Relaxed structures: Pa-3 SrN2O6(111) on Fd-3m Ge(111)

1 cell of SrN2O6(111) on 7 of Ge(111), with [1-10] along [2-31]; the film is strained by −2.6% and −2.6% in the plane and +2.5% along its normal. The learned potential PET-MAD placed the film on the substrate, for up to three pairs of terminations. DFT then relaxed up to 6 Å on each side of the interface, with the rest of the substrate held and the rest of the film rigid, and the same atoms of each slab alone.

The strained slab of Pa-3 SrN2O6(111) alone (40 N, 120 O and 20 Sr atoms), relaxed in r2SCAN+rVV10:
180
Lattice="-2.0004 10.3944 0 -8.0016 -6.9296 0 0 0 35.84" pbc="T T F"
O -5.655 -1.845 6.699
O -2.748 -1.097 6.705
O -5.552 6.413 6.703
O -7.705 -1.113 6.809
O -1.089 0.314 6.821
O -5.167 4.278 6.819
N -6.633 -1.467 7.346
N -1.933 -0.437 7.351
N -5.393 5.381 7.355
O -7.123 1.412 8.484
O -9.204 2.018 8.486
N -7.987 2.314 8.474
O -7.64 3.514 8.49
O -6.548 -1.435 8.624
O -1.946 -0.524 8.628
O -5.461 5.433 8.633
Sr -3.987 -2.305 8.721
O -2.435 2.305 8.705
N -1.987 3.47 8.695
O -0.751 3.663 8.699
O -2.774 4.444 8.697
Sr -8.015 -5.825 8.997
Sr -8.925 -0.571 8.985
Sr -5.022 2.943 8.992
O -6.038 -4.108 9.279
O -4.522 0.375 9.279
O -3.399 7.211 9.269
N -3.606 6.844 10.447
N -6.257 -3.747 10.458
N -4.099 0.381 10.456
O -5.525 -2.898 10.996
O -3.73 -0.675 10.999
O -4.702 7.052 10.995
O -7.223 -4.25 11.094
O -4.053 1.471 11.091
O -2.688 6.258 11.083
O -7.893 -1.459 11.22
O -1.304 0.654 11.233
O -4.765 4.291 11.227
O -8.174 0.691 11.254
O -6.488 2.973 11.262
O -9.303 3.285 11.264
N -7.836 -0.37 11.828
N -0.389 0.059 11.838
N -5.738 3.797 11.833
O -7.442 -0.338 13.014
O -0.561 -0.295 13.026
O -5.963 4.124 13.018
O -1.181 2.513 13.284
O -3.225 3.252 13.284
N -1.989 3.475 13.273
O -1.557 4.656 13.281
Sr -6.988 -2.879 13.417
Sr -2.987 0.585 13.416
Sr -7.986 2.319 13.417
Sr -3.984 5.785 13.415
O -4.414 -3.484 13.543
O -2.751 -2.079 13.543
O -4.799 -1.343 13.543
N -3.987 -2.303 13.551
O -6.537 -5.418 13.821
O -5.412 1.469 13.823
O -2.009 7.437 13.809
N -5.592 1.106 15.023
N -8.128 4.985 15.019
N -2.226 7.789 15.006
O -6.062 -4.319 15.639
O -4.681 0.504 15.647
O -6.701 1.346 15.56
O -9.474 1.693 15.565
O -7.782 3.911 15.57
O -3.199 7.309 15.641
O -6.771 -1.513 15.738
O -1.909 -0.289 15.736
O -5.273 5.284 15.736
O -8.498 -2.835 15.812
O -2.194 1.876 15.816
O -3.274 4.454 15.816
N -7.747 -1.996 16.366
N -1.845 0.801 16.361
N -4.373 4.683 16.373
O -7.963 -1.65 17.564
O -1.441 0.817 17.56
O -4.562 4.324 17.571
O -5.226 -2.522 17.829
N -3.989 -2.299 17.818
O -3.557 -1.119 17.826
O -5.182 7.132 17.829
Sr -5.985 0.01 17.96
Sr -1.985 3.474 17.962
Sr -6.988 5.204 17.962
Sr -2.987 8.671 17.962
O -8.415 1.135 18.088
N -7.988 2.317 18.096
O -6.751 2.54 18.088
O -8.8 3.276 18.088
O -7.412 -4.306 18.369
O -4.009 1.663 18.354
O -2.537 6.131 18.366
N -7.592 -4.668 19.568
N -4.227 2.014 19.552
N -2.126 6.14 19.564
O -0.7 2.501 20.106
O -3.473 2.848 20.11
O -1.78 5.066 20.115
O -6.682 -5.27 20.192
O -5.199 1.535 20.186
O -2.062 7.231 20.185
O -7.273 -0.491 20.281
O -0.77 -0.358 20.283
O -5.909 4.331 20.281
O -2.496 -1.68 20.357
O -5.274 -1.321 20.361
O -6.195 6.495 20.361
N -6.374 -1.092 20.918
N -1.746 -0.841 20.911
N -5.846 5.42 20.906
O -6.563 -1.45 22.116
O -1.962 -0.495 22.109
O -5.442 5.437 22.105
O -7.183 1.358 22.374
O -9.226 2.097 22.374
N -7.99 2.32 22.363
O -7.558 3.501 22.371
Sr -7.985 -5.765 22.506
Sr -3.985 -2.301 22.508
Sr -8.988 -0.57 22.507
Sr -4.988 2.896 22.507
O -2.414 2.29 22.633
N -1.987 3.472 22.641
O -0.75 3.695 22.634
O -2.798 4.431 22.633
O -6.009 -4.112 22.899
O -4.537 0.357 22.911
O -3.412 7.243 22.914
N -6.234 -3.79 24.082
N -4.146 0.388 24.096
N -3.581 6.882 24.1
O -5.496 -2.951 24.649
O -7.193 -4.297 24.692
O -3.792 -0.671 24.663
O -4.102 1.475 24.709
O -2.657 6.299 24.712
O -4.671 7.105 24.668
O -7.934 -1.473 24.883
O -1.286 0.723 24.888
O -4.732 4.251 24.883
O -8.185 0.676 24.957
O -6.464 2.959 24.96
O -9.289 3.352 24.963
N -7.86 -0.383 25.509
N -0.373 0.118 25.517
N -5.706 3.774 25.512
O -7.438 -0.384 26.689
O -0.574 -0.234 26.696
O -5.914 4.138 26.689
Sr -6.965 -2.97 26.953
Sr -3.069 0.608 26.961
Sr -3.916 5.842 26.965
O -4.296 -3.516 27.316
N -3.987 -2.305 27.333
O -2.787 -1.967 27.324
O -4.88 -1.431 27.328
Sr -7.984 2.313 27.25
O -1.214 2.483 27.343
O -6.497 -5.447 27.391
O -5.445 1.448 27.393
O -3.224 3.298 27.36
N -1.985 3.469 27.371
O -1.511 4.628 27.379
O -1.992 7.472 27.407
N -6.247 -5.309 28.639
N -5.451 1.172 28.644
N -2.235 7.626 28.651
O -6.487 -4.208 29.165
O -4.376 0.843 29.179
O -3.067 6.859 29.184
O -6.513 1.231 29.264
O -7.77 4.131 29.251
O -1.655 8.518 29.269
